Relaxed structures from a DFT study of one NO molecule in hydrogenated amorphous silicon carbide (SiC:H) with 42% H (modelled as Si40C44H60)

They can include metastable forms, forms that only their symmetry keeps from distorting, and reference structures, such as a clean host or a free molecule. Many lattices were held, and may come from another functional. Learned potentials proposed many of the starting structures, and made any amorphous part.

A cell of the film with one added NO (44 C, 60 H, 1 N, 1 O and 40 Si atoms, net moment 1 μB), relaxed in r2SCAN+rVV10:
146
Lattice="10.943 0.0954 0.0464 0.0958 11.2304 -0.11 0.0471 -0.1086 11.5707" pbc="T T T"
Si 9.614 3.113 0.025
Si 8.384 5.747 0.043
H 0.732 7.321 0.018
H 7.88 10.887 -0.008
C 7.882 3.953 0.056
H 7.142 7.882 0.106
H 3.066 1.063 0.163
C 6.87 6.823 0.216
H 5.594 11.008 0.225
Si 4.02 4.332 0.373
H 10.066 9.677 0.414
C 10.855 10.424 0.566
Si 1.585 9.505 0.704
Si 3.06 6.857 0.837
C 1.384 7.659 0.828
H 2.779 3.822 1.032
H 10.593 5.933 1.081
C 4.475 8.044 1.157
C 6.996 1.788 1.495
C 9.576 5.904 1.486
H 10.614 10.995 1.473
H 6.045 1.248 1.597
Si 6.922 3.7 1.676
C 5.338 4.804 1.667
Si 5.819 6.732 1.728
H 0.344 2.85 1.787
C 10.188 2.964 1.807
H 0.905 7.377 1.768
N 7.054 9.937 1.828
H 2.986 5.92 1.994
H 9.416 6.87 1.968
H 2.906 11.168 1.95
C 2.513 10.169 2.182
H 7.599 1.411 2.337
H 9.84 2.058 2.32
O 8.07 9.86 2.411
H 4.856 4.506 2.607
Si 3.871 8.975 2.639
Si 9.556 4.495 2.72
H 10.264 8.474 2.773
H 7.676 7.583 3.03
H 1.851 10.289 3.047
C 7.789 4.21 3.302
H 4.671 1.071 3.383
C 6.714 7.17 3.373
H 3.172 7.859 3.376
H 9.376 0.129 3.843
C 10.462 8.158 3.799
H 7.824 3.304 3.934
H 10.489 4.777 3.851
H 10.261 7.091 3.902
H 0.596 8.203 3.935
C 5.016 9.657 3.906
H 4.629 5.558 3.996
H 0.2 10.843 4.003
H 2.158 1.403 4.13
H 5.332 2.732 4.317
H 7.554 0.424 4.41
Si 7.021 5.622 4.359
Si 5.118 0.2 4.497
C 10.149 10.993 4.51
Si 6.227 8.486 4.685
C 5.197 5.347 4.912
Si 9.634 9.278 5.022
H 2.666 3.673 5.074
C 6.804 0.606 5.188
H 9.252 5.786 5.232
H 2.486 9.017 5.281
H 6.867 1.665 5.447
H 2.92 6.635 5.378
Si 4.981 3.601 5.459
C 7.796 9.116 5.508
Si 3.892 9.487 5.454
Si 2.513 1.381 5.581
H 9.835 2.271 5.614
H 0.997 5.756 5.841
C 8.297 5.94 5.757
C 3.849 0.117 5.902
C 3.144 3.163 5.941
Si 10.167 0.897 6.087
H 0.294 4.163 6.086
Si 4.226 6.461 6.079
H 1.333 10.824 6.117
C 5.015 8.141 6.224
C 1.06 0.648 6.525
Si 7.427 10.731 6.513
C 0.821 4.98 6.595
Si 8.423 7.707 6.637
H 0.113 7.994 6.74
C 10.116 8.646 6.735
C 6.269 3.647 6.823
Si 7.941 4.545 7.054
H 6.502 2.644 7.191
Si 2.425 4.314 7.311
H 10.005 3.081 7.405
H 0.15 5.382 7.361
C 8.958 0.273 7.457
H 5.306 1.616 7.504
Si 4.53 0.385 7.593
C 3.818 5.553 7.673
C 5.988 10.384 7.814
C 9.111 3.288 8.001
H 1.377 7.092 7.998
Si 5.744 8.484 7.951
H 2.813 9.418 8.047
Si 9.933 9.975 8.106
Si 5.134 4.296 8.186
C 7.47 7.756 8.263
Si 1.379 0.636 8.352
H 0.537 1.747 8.833
H 9.509 3.898 8.82
Si 7.733 5.959 8.811
C 3.227 0.854 8.93
Si 8.684 1.617 8.852
C 1.689 7.304 9.025
C 0.524 10.414 9.022
C 2.157 3.678 9.071
Si 3.413 6.561 9.226
Si 1.887 9.149 9.216
Si 3.744 2.698 9.339
H 1.23 3.148 9.261
Si 8.195 9.147 9.423
C 6.28 4.928 9.496
C 4.852 7.767 9.491
Si 6.557 10.899 9.505
H 2.113 4.58 9.691
H 10.016 5.351 9.739
H 0.959 6.832 9.687
C 7.034 1.49 9.772
H 9.625 7.054 9.946
C 9.206 6.045 9.971
Si 6.54 3.276 10.399
Si 5.577 6.302 10.505
Si 3.463 0.033 10.631
C 9.538 1.417 10.617
Si 10.937 0.221 10.788
H 8.626 8.652 10.755
C 2.73 9.605 10.783
C 5.283 10.556 10.82
C 4.774 2.866 10.935
H 1.207 0.956 11.005
H 10.648 3.925 10.976
C 3.788 5.785 10.951
Si 4.474 8.866 11.003
Si 7.868 1.012 11.43
H 4.775 1.974 11.566

A cell of the film with one added NO (44 C, 60 H, 1 N, 1 O and 40 Si atoms, net moment 1 μB), relaxed in r2SCAN+rVV10:
146
Lattice="10.943 0.0954 0.0464 0.0958 11.2304 -0.11 0.0471 -0.1086 11.5707" pbc="T T T"
Si 9.612 3.103 0.029
Si 8.386 5.737 0.044
H 0.742 7.314 0.022
H 7.87 10.881 0.031
C 7.879 3.942 0.06
H 7.153 7.869 0.105
H 3.06 1.065 0.168
C 6.874 6.812 0.217
H 5.592 11.003 0.231
Si 4.018 4.334 0.378
H 10.069 9.661 0.407
C 10.851 10.413 0.564
Si 1.585 9.502 0.706
Si 3.068 6.861 0.843
C 1.389 7.656 0.834
H 2.776 3.826 1.037
H 10.598 5.919 1.076
C 4.484 8.051 1.16
C 6.991 1.78 1.503
C 9.582 5.894 1.484
N 7.283 9.87 1.505
H 10.603 10.979 1.472
H 6.043 1.235 1.609
Si 6.918 3.696 1.682
C 5.337 4.803 1.672
Si 5.824 6.731 1.73
H 0.343 2.841 1.79
C 10.187 2.956 1.811
H 0.909 7.374 1.773
H 2.999 5.925 2.001
H 9.424 6.862 1.961
H 2.9 11.171 1.952
C 2.511 10.17 2.182
H 7.601 1.405 2.34
H 9.839 2.051 2.325
O 8.074 9.919 2.378
H 4.855 4.506 2.612
Si 3.871 8.979 2.643
Si 9.557 4.49 2.723
H 10.228 8.488 2.763
H 7.679 7.594 3.032
H 1.849 10.287 3.049
C 7.789 4.212 3.304
H 4.666 1.076 3.393
C 6.717 7.177 3.374
H 3.166 7.859 3.369
H 9.37 0.138 3.845
C 10.44 8.168 3.786
H 7.824 3.308 3.941
H 10.491 4.772 3.852
H 10.238 7.102 3.89
H 0.577 8.211 3.909
C 4.999 9.658 3.919
H 4.631 5.566 3.998
H 0.195 10.849 4.005
H 2.157 1.403 4.136
H 5.333 2.738 4.315
H 7.541 0.408 4.407
Si 7.023 5.628 4.36
Si 5.112 0.198 4.503
C 10.143 11.001 4.511
Si 6.224 8.495 4.684
C 5.2 5.352 4.913
Si 9.625 9.286 5.02
H 2.666 3.676 5.075
C 6.8 0.605 5.19
H 9.254 5.789 5.236
H 2.479 9.017 5.299
H 6.87 1.665 5.44
H 2.922 6.633 5.381
Si 4.982 3.605 5.458
C 7.791 9.119 5.513
Si 3.886 9.487 5.461
Si 2.512 1.385 5.586
H 9.828 2.277 5.619
H 0.995 5.758 5.841
C 8.299 5.942 5.759
C 3.845 0.119 5.912
C 3.145 3.168 5.941
Si 10.163 0.904 6.089
H 0.294 4.165 6.09
Si 4.228 6.464 6.083
H 1.329 10.833 6.122
C 5.015 8.143 6.23
C 1.055 0.657 6.53
Si 7.424 10.732 6.515
C 0.821 4.983 6.596
Si 8.422 7.71 6.638
H 0.113 8 6.733
C 10.115 8.649 6.731
C 6.268 3.648 6.823
Si 7.94 4.546 7.056
H 6.5 2.643 7.186
Si 2.426 4.317 7.312
H 10.006 3.083 7.418
H 0.15 5.385 7.363
C 8.956 0.275 7.459
H 5.308 1.616 7.515
Si 4.528 0.387 7.6
C 3.819 5.554 7.676
C 5.989 10.384 7.821
C 9.107 3.287 8.009
H 1.379 7.093 8
Si 5.744 8.483 7.954
H 2.816 9.419 8.05
Si 9.933 9.976 8.104
Si 5.134 4.295 8.187
C 7.472 7.756 8.267
Si 1.376 0.639 8.357
H 0.533 1.746 8.845
H 9.499 3.898 8.83
Si 7.733 5.959 8.813
C 3.224 0.856 8.935
Si 8.68 1.615 8.854
C 1.691 7.305 9.027
C 0.524 10.413 9.022
C 2.156 3.68 9.071
Si 3.415 6.563 9.23
Si 1.889 9.15 9.217
Si 3.741 2.7 9.342
H 1.228 3.15 9.259
Si 8.2 9.145 9.425
C 6.279 4.927 9.497
C 4.854 7.767 9.496
Si 6.553 10.902 9.511
H 2.11 4.582 9.691
H 10.019 5.349 9.737
H 0.96 6.834 9.688
C 7.029 1.494 9.774
C 9.206 6.038 9.974
H 9.623 7.049 9.957
Si 6.535 3.277 10.4
Si 5.579 6.3 10.508
Si 3.459 0.036 10.635
C 9.533 1.405 10.62
Si 10.936 0.213 10.79
H 8.633 8.647 10.753
C 2.73 9.605 10.785
C 5.279 10.56 10.822
C 4.77 2.868 10.939
H 1.2 0.953 11.013
H 10.645 3.911 10.972
C 3.79 5.787 10.956
Si 4.477 8.869 11.005
Si 7.859 1.022 11.429
H 4.772 1.975 11.569

A cell of the film with one added NO (44 C, 60 H, 1 N, 1 O and 40 Si atoms, net moment 1 μB), relaxed in r2SCAN+rVV10:
146
Lattice="10.943 0.0954 0.0464 0.0958 11.2304 -0.11 0.0471 -0.1086 11.5707" pbc="T T T"
H 4.713 2.099 0.006
Si 9.595 3.091 0.046
H 0.74 7.303 0.026
C 7.869 3.941 0.069
Si 8.389 5.73 0.057
H 7.171 7.882 0.103
H 7.893 10.864 0.088
H 3.061 1.068 0.166
C 6.885 6.827 0.213
H 5.601 11.006 0.224
Si 4.014 4.364 0.358
H 10.068 9.667 0.403
C 10.856 10.412 0.558
Si 1.587 9.502 0.696
Si 3.093 6.893 0.794
C 1.4 7.653 0.825
H 2.755 3.875 1.012
H 10.596 5.882 1.127
C 4.501 8.079 1.133
C 6.964 1.773 1.5
C 9.572 5.863 1.518
H 10.614 10.982 1.466
H 6.011 1.233 1.588
Si 6.887 3.69 1.678
C 5.325 4.818 1.655
Si 5.82 6.744 1.715
H 0.295 2.799 1.84
C 10.14 2.922 1.836
H 0.943 7.364 1.775
H 3.101 5.957 1.926
H 9.415 6.828 2
H 2.89 11.173 1.951
C 2.509 10.168 2.176
H 7.556 1.398 2.35
H 9.777 2.014 2.335
H 4.831 4.527 2.592
Si 3.88 8.986 2.626
H 10.175 8.497 2.731
Si 9.498 4.448 2.75
H 7.663 7.619 3.013
H 1.846 10.275 3.043
N 1.99 4.244 3.334
C 7.727 4.197 3.305
H 3.193 7.851 3.346
H 4.657 1.087 3.392
C 6.706 7.189 3.361
O 1.653 5.353 3.494
H 9.339 0.151 3.831
H 0.552 8.246 3.845
C 10.414 8.187 3.753
H 7.75 3.299 3.949
H 10.345 4.695 3.94
H 10.231 7.118 3.867
C 5.003 9.67 3.904
H 4.606 5.555 3.993
H 0.17 10.868 3.972
H 2.174 1.425 4.143
H 5.305 2.736 4.324
H 7.535 0.426 4.402
Si 7 5.633 4.351
Si 5.107 0.209 4.499
C 10.123 11.012 4.489
Si 6.221 8.505 4.671
C 5.178 5.355 4.908
Si 9.616 9.295 5.005
H 2.679 3.651 5.125
C 6.794 0.616 5.186
H 9.234 5.794 5.212
H 2.484 9.017 5.274
H 6.864 1.676 5.439
H 2.906 6.654 5.401
Si 3.889 9.49 5.448
Si 4.976 3.608 5.469
C 7.787 9.128 5.5
Si 2.514 1.38 5.595
H 9.833 2.287 5.612
C 8.284 5.947 5.745
C 3.846 0.116 5.91
H 0.978 5.822 5.935
C 3.154 3.149 5.995
Si 10.157 0.91 6.077
H 0.308 4.2 6.062
Si 4.221 6.472 6.08
H 1.321 10.823 6.112
C 5.018 8.147 6.218
C 1.049 0.647 6.519
Si 7.422 10.741 6.508
C 0.818 4.99 6.629
Si 8.42 7.714 6.623
H 0.115 8.009 6.711
C 10.115 8.657 6.711
C 6.273 3.655 6.822
Si 7.945 4.551 7.05
H 6.504 2.651 7.187
Si 2.426 4.32 7.338
H 10.006 3.08 7.416
H 0.136 5.326 7.417
C 8.954 0.281 7.451
H 5.308 1.619 7.508
Si 4.529 0.389 7.595
C 3.825 5.559 7.673
C 5.991 10.389 7.811
Si 5.753 8.49 7.939
C 9.108 3.288 8.007
H 1.381 7.102 7.988
H 2.815 9.432 8.038
Si 9.933 9.981 8.091
Si 5.141 4.302 8.188
Si 1.373 0.642 8.348
C 7.481 7.757 8.256
H 0.535 1.758 8.826
H 9.502 3.899 8.827
Si 7.75 5.961 8.813
C 3.223 0.862 8.929
Si 8.68 1.617 8.86
C 1.698 7.315 9.013
C 0.521 10.419 9.015
C 2.159 3.689 9.096
Si 3.426 6.58 9.211
Si 1.89 9.16 9.206
Si 3.741 2.703 9.342
H 1.231 3.159 9.285
Si 8.203 9.15 9.414
C 6.293 4.928 9.494
C 4.867 7.781 9.479
Si 6.558 10.903 9.501
H 2.121 4.588 9.72
H 10.029 5.346 9.75
H 0.975 6.84 9.68
C 7.033 1.484 9.786
C 9.216 6.035 9.988
H 9.633 7.045 9.975
Si 6.539 3.274 10.406
Si 5.596 6.314 10.49
Si 3.46 0.043 10.63
C 9.526 1.403 10.627
H 8.647 8.65 10.737
Si 10.933 0.216 10.786
C 2.734 9.61 10.775
C 5.284 10.569 10.814
C 4.763 2.877 10.938
C 3.805 5.805 10.921
H 1.201 0.955 11.002
H 10.639 3.906 11.017
Si 4.486 8.883 10.986
Si 7.861 0.978 11.451

A cell of the film with one added NO (44 C, 60 H, 1 N, 1 O and 40 Si atoms, net moment 1 μB), relaxed in r2SCAN+rVV10:
146
Lattice="10.943 0.0954 0.0464 0.0958 11.2304 -0.11 0.0471 -0.1086 11.5707" pbc="T T T"
H 4.718 2.102 0.01
Si 9.6 3.106 0.05
H 0.73 7.311 0.021
C 7.87 3.951 0.071
Si 8.38 5.743 0.053
H 7.154 7.888 0.115
H 7.9 10.87 0.097
H 3.066 1.069 0.175
C 6.872 6.831 0.219
H 5.603 11.004 0.236
Si 4.014 4.354 0.346
H 10.063 9.674 0.41
C 10.854 10.417 0.566
Si 1.583 9.504 0.702
Si 3.073 6.883 0.796
C 1.389 7.655 0.823
H 2.751 3.847 0.945
H 10.585 5.92 1.114
C 4.481 8.062 1.151
C 6.973 1.781 1.508
C 9.562 5.897 1.503
H 10.613 10.987 1.473
H 6.018 1.243 1.595
Si 6.893 3.697 1.682
C 5.313 4.816 1.665
Si 5.811 6.74 1.724
H 0.309 2.821 1.832
C 10.154 2.953 1.84
H 0.93 7.361 1.77
H 3.011 5.941 1.962
H 9.398 6.861 1.983
H 2.889 11.169 1.96
C 2.502 10.166 2.184
H 9.786 2.054 2.349
H 7.562 1.403 2.359
H 4.826 4.516 2.603
Si 3.867 8.981 2.641
Si 9.513 4.49 2.736
H 10.184 8.505 2.738
H 7.657 7.626 3.014
H 1.837 10.277 3.049
N 1.644 5.131 3.092
O 2.025 4.025 3.219
C 7.747 4.215 3.306
H 4.655 1.088 3.399
C 6.703 7.193 3.366
H 3.177 7.85 3.365
H 9.342 0.154 3.839
C 10.417 8.19 3.759
H 7.779 3.314 3.946
H 10.386 4.775 3.91
H 10.231 7.121 3.867
H 0.555 8.244 3.857
C 4.997 9.67 3.91
H 4.612 5.556 3.999
H 0.172 10.869 3.98
H 2.172 1.421 4.153
H 5.315 2.74 4.328
H 7.533 0.422 4.407
Si 7.005 5.639 4.358
Si 5.104 0.208 4.506
C 10.124 11.014 4.497
Si 6.217 8.507 4.678
C 5.185 5.355 4.914
Si 9.616 9.297 5.011
H 2.682 3.658 5.141
C 6.793 0.615 5.191
H 9.239 5.801 5.222
H 2.479 9.02 5.287
H 6.863 1.676 5.441
H 2.91 6.648 5.391
Si 4.979 3.607 5.476
C 7.785 9.13 5.505
Si 3.885 9.492 5.458
Si 2.517 1.387 5.604
H 9.832 2.288 5.62
C 8.288 5.95 5.752
C 3.846 0.117 5.919
H 1.01 5.754 5.855
C 3.161 3.151 6.001
Si 10.159 0.912 6.086
H 0.311 4.156 6.086
Si 4.22 6.472 6.082
H 1.324 10.829 6.119
C 5.015 8.149 6.225
C 1.05 0.652 6.528
Si 7.421 10.743 6.516
C 0.829 4.974 6.604
Si 8.419 7.718 6.629
H 0.112 8.008 6.716
C 10.114 8.659 6.718
C 6.276 3.656 6.828
Si 7.946 4.551 7.055
H 6.507 2.651 7.193
Si 2.43 4.315 7.339
H 10.009 3.084 7.427
H 0.147 5.369 7.365
C 8.955 0.283 7.458
H 5.31 1.621 7.517
Si 4.53 0.391 7.603
C 3.824 5.56 7.676
C 5.991 10.391 7.82
Si 5.75 8.493 7.945
C 9.11 3.291 8.015
H 1.382 7.106 7.989
H 2.814 9.434 8.046
Si 9.933 9.983 8.099
Si 5.14 4.303 8.191
C 7.477 7.761 8.261
Si 1.375 0.644 8.356
H 0.537 1.759 8.837
H 9.502 3.903 8.835
Si 7.744 5.964 8.813
C 3.225 0.862 8.938
Si 8.684 1.618 8.867
C 1.696 7.316 9.016
C 0.52 10.422 9.023
C 2.16 3.69 9.1
Si 3.423 6.58 9.212
Si 1.887 9.161 9.213
Si 3.746 2.705 9.344
H 1.234 3.158 9.29
Si 8.203 9.15 9.421
C 6.29 4.931 9.498
C 4.861 7.783 9.484
Si 6.56 10.901 9.511
H 2.121 4.588 9.726
H 0.97 6.838 9.678
C 7.039 1.481 9.793
H 10.02 5.349 9.752
C 9.209 6.042 9.984
H 9.63 7.051 9.969
Si 6.544 3.274 10.406
Si 5.591 6.317 10.494
Si 3.463 0.043 10.639
C 9.532 1.413 10.636
H 8.645 8.648 10.744
Si 10.936 0.222 10.794
C 2.731 9.612 10.782
C 5.285 10.563 10.828
C 4.778 2.875 10.934
C 3.802 5.805 10.928
H 1.207 0.955 11.011
H 10.639 3.921 11.012
Si 4.478 8.878 10.995
Si 7.868 0.983 11.459

A cell of the film with one added NO (44 C, 60 H, 1 N, 1 O and 40 Si atoms, net moment 1 μB), relaxed in r2SCAN+rVV10:
146
Lattice="10.943 0.0954 0.0464 0.0958 11.2304 -0.11 0.0471 -0.1086 11.5707" pbc="T T T"
Si 9.641 3.117 0.017
Si 8.396 5.755 0.031
H 3.025 1.136 0.053
C 7.907 3.96 0.051
H 7.156 7.894 0.107
H 7.908 10.874 0.083
H 5.705 10.987 0.137
C 6.882 6.835 0.219
H 10.028 9.642 0.347
Si 4.048 4.327 0.371
C 10.827 10.368 0.532
C 1.369 7.572 0.735
Si 1.538 9.419 0.695
Si 3.072 6.837 0.819
H 2.803 3.818 1.023
H 10.619 5.863 0.991
C 4.468 8.049 1.162
C 9.621 5.904 1.439
H 10.578 10.919 1.449
C 7.114 1.802 1.534
H 0.403 2.936 1.748
Si 6.959 3.713 1.681
C 5.361 4.806 1.671
Si 5.822 6.745 1.728
H 0.866 7.284 1.661
N 4.644 11.028 1.721
H 6.242 1.183 1.758
C 10.246 3.001 1.795
O 3.946 0.809 1.92
H 9.527 6.895 1.878
H 2.995 5.909 1.983
H 7.833 1.518 2.32
H 9.954 2.084 2.321
C 2.233 9.844 2.373
H 2.282 10.923 2.532
H 4.877 4.503 2.608
Si 9.597 4.528 2.704
Si 3.857 8.951 2.675
H 10.215 8.507 2.754
H 7.666 7.682 2.984
H 1.495 9.451 3.078
C 7.829 4.263 3.291
C 6.727 7.234 3.357
H 3.435 7.729 3.472
H 4.673 1.286 3.733
H 9.365 0.144 3.834
H 10.529 4.827 3.83
H 9.919 7.12 3.833
C 10.329 8.126 3.773
H 7.86 3.369 3.942
H 0.462 7.941 3.934
C 4.984 9.74 3.927
H 4.67 5.595 3.988
H 0.198 10.864 3.986
H 2.195 1.372 4.138
H 5.458 2.837 4.28
Si 7.061 5.678 4.344
H 7.514 0.434 4.424
C 10.147 11.01 4.497
Si 5.124 0.244 4.649
Si 6.227 8.543 4.669
C 5.24 5.395 4.905
H 2.713 3.673 5.039
Si 9.623 9.302 5.017
H 9.29 5.801 5.25
C 6.831 0.633 5.257
H 2.466 9.011 5.301
Si 5.041 3.644 5.438
H 2.935 6.629 5.387
H 6.914 1.694 5.496
C 7.796 9.144 5.512
Si 3.862 9.502 5.48
Si 2.536 1.391 5.591
H 9.801 2.282 5.611
H 1.025 5.736 5.801
C 8.326 5.959 5.754
C 3.199 3.172 5.907
C 3.821 0.101 5.987
Si 10.163 0.916 6.083
H 0.327 4.148 6.085
Si 4.252 6.482 6.071
H 1.331 10.868 6.112
C 5.019 8.169 6.21
C 1.055 0.691 6.525
Si 7.455 10.743 6.541
C 0.861 4.975 6.571
Si 8.433 7.724 6.629
H 0.119 7.998 6.713
C 10.127 8.659 6.719
C 6.298 3.665 6.822
Si 7.967 4.557 7.052
H 6.522 2.655 7.177
Si 2.471 4.319 7.284
H 0.2 5.39 7.34
H 10.035 3.091 7.423
C 8.986 0.275 7.472
H 5.32 1.619 7.512
Si 4.538 0.389 7.63
C 3.855 5.561 7.663
C 6.01 10.393 7.812
H 1.469 7.153 7.933
Si 5.755 8.497 7.945
C 9.133 3.294 8.009
H 2.87 9.443 8.091
Si 9.96 9.976 8.104
Si 5.164 4.303 8.184
C 7.482 7.765 8.253
Si 1.387 0.65 8.352
H 9.522 3.907 8.831
Si 7.752 5.97 8.803
C 3.233 0.866 8.926
Si 8.712 1.619 8.866
H 0.547 1.747 8.866
C 2.185 3.683 9.043
C 1.725 7.318 8.985
C 0.55 10.414 9.016
H 1.256 3.152 9.221
Si 3.438 6.56 9.216
Si 1.916 9.159 9.23
Si 3.768 2.706 9.337
Si 8.214 9.148 9.418
C 6.309 4.933 9.496
C 4.866 7.772 9.487
Si 6.584 10.907 9.485
H 0.954 6.823 9.58
H 2.124 4.589 9.657
H 10.03 5.364 9.737
C 7.065 1.483 9.79
H 9.642 7.068 9.947
C 9.22 6.06 9.963
Si 6.569 3.276 10.402
Si 5.599 6.306 10.5
Si 3.462 0.043 10.607
C 9.561 1.409 10.626
H 8.63 8.641 10.746
Si 10.95 0.204 10.79
C 2.738 9.614 10.819
C 5.292 10.553 10.768
C 4.804 2.864 10.932
H 10.665 3.917 10.936
C 3.817 5.776 10.94
H 1.216 0.925 11.042
Si 4.48 8.87 11.006
Si 7.906 0.989 11.454
H 0.819 7.084 11.475
H 4.809 1.971 11.562

A cell of the film with one added NO (44 C, 60 H, 1 N, 1 O and 40 Si atoms, net moment 1 μB), relaxed in r2SCAN+rVV10:
146
Lattice="10.943 0.0954 0.0464 0.0958 11.2304 -0.11 0.0471 -0.1086 11.5707" pbc="T T T"
Si 9.588 3.143 0.019
Si 8.349 5.769 0.043
H 0.699 7.337 0.008
H 7.897 10.917 -0.04
C 7.85 3.974 0.054
H 7.106 7.901 0.097
H 3.039 1.082 0.166
C 6.834 6.845 0.216
H 5.571 11.029 0.226
Si 3.987 4.35 0.37
H 10.035 9.694 0.391
C 10.819 10.444 0.552
Si 1.548 9.524 0.696
Si 3.024 6.875 0.833
C 1.349 7.677 0.818
H 2.747 3.837 1.026
H 10.554 5.967 1.088
C 4.437 8.063 1.16
C 6.971 1.799 1.488
C 9.536 5.93 1.49
H 10.572 11.007 1.462
H 6.023 1.255 1.589
Si 6.889 3.714 1.673
C 5.305 4.82 1.665
Si 5.782 6.75 1.728
H 0.313 2.875 1.786
C 10.157 2.987 1.803
H 0.868 7.396 1.757
O 6.952 9.849 1.92
H 2.947 5.936 1.989
H 9.367 6.891 1.976
H 2.864 11.184 1.951
C 2.468 10.186 2.178
H 7.579 1.424 2.328
H 9.809 2.08 2.312
N 8.056 9.91 2.294
H 4.822 4.522 2.604
Si 3.82 8.988 2.643
Si 9.52 4.515 2.719
H 10.266 8.485 2.774
H 7.635 7.607 3.032
H 1.801 10.305 3.041
C 7.753 4.227 3.3
H 4.634 1.083 3.38
C 6.674 7.188 3.373
H 3.114 7.872 3.371
H 9.343 0.153 3.836
C 10.448 8.172 3.804
H 7.79 3.322 3.933
H 10.452 4.797 3.85
H 10.244 7.106 3.907
C 4.952 9.667 3.921
H 4.592 5.577 3.995
H 0.579 8.216 3.959
H 0.167 10.865 3.996
H 2.126 1.425 4.128
H 5.293 2.751 4.313
H 7.512 0.442 4.402
Si 6.985 5.64 4.356
Si 5.072 0.21 4.497
C 10.115 11.013 4.503
Si 6.178 8.502 4.685
C 5.161 5.366 4.91
Si 9.602 9.297 5.011
H 2.631 3.695 5.074
C 6.763 0.621 5.181
H 9.216 5.806 5.225
H 2.437 9.033 5.309
H 6.821 1.682 5.433
H 2.885 6.652 5.378
Si 4.946 3.62 5.457
C 7.758 9.138 5.491
Si 3.845 9.503 5.466
Si 2.477 1.403 5.58
H 9.8 2.289 5.603
H 0.966 5.78 5.843
C 8.263 5.96 5.75
C 3.809 0.137 5.907
C 3.109 3.184 5.941
Si 10.133 0.918 6.08
H 0.261 4.188 6.084
Si 4.191 6.479 6.08
H 1.298 10.848 6.114
C 4.978 8.158 6.23
C 1.024 0.671 6.521
Si 7.391 10.752 6.507
C 0.788 5.003 6.595
Si 8.387 7.728 6.626
C 10.078 8.669 6.727
C 6.235 3.667 6.819
H 11.016 8.11 6.779
Si 7.908 4.567 7.048
H 6.47 2.664 7.186
Si 2.391 4.333 7.312
H 9.971 3.102 7.388
H 0.116 5.404 7.362
C 8.924 0.295 7.45
H 5.275 1.636 7.502
Si 4.497 0.406 7.593
C 3.784 5.571 7.673
C 5.955 10.404 7.812
C 9.081 3.311 7.989
H 1.351 7.117 7.989
Si 5.71 8.503 7.951
H 2.785 9.44 8.044
Si 9.9 9.997 8.1
Si 5.102 4.315 8.184
Si 1.348 0.657 8.348
C 7.437 7.777 8.255
Si 8.655 1.644 8.845
H 0.509 1.769 8.83
H 9.484 3.921 8.805
Si 7.7 5.98 8.806
C 3.196 0.874 8.93
C 1.658 7.327 9.019
C 0.492 10.436 9.015
C 2.125 3.697 9.072
Si 3.381 6.581 9.224
Si 1.857 9.172 9.211
Si 3.712 2.717 9.337
H 1.198 3.168 9.264
Si 8.163 9.166 9.416
C 6.248 4.948 9.492
C 4.82 7.786 9.492
Si 6.53 10.919 9.503
H 2.083 4.599 9.691
H 9.979 5.372 9.739
H 0.924 6.854 9.675
C 7.008 1.511 9.768
H 9.591 7.075 9.944
C 9.17 6.066 9.97
Si 6.511 3.295 10.395
Si 5.544 6.32 10.503
Si 3.434 0.054 10.632
C 9.517 1.454 10.605
H 8.594 8.669 10.746
Si 10.907 0.247 10.779
C 2.7 9.626 10.779
C 5.256 10.573 10.822
C 4.745 2.885 10.931
C 3.755 5.803 10.948
H 1.183 0.973 11.001
H 10.618 3.967 10.983
Si 4.441 8.885 11.005
Si 7.853 1.035 11.42
H 4.747 1.993 11.563
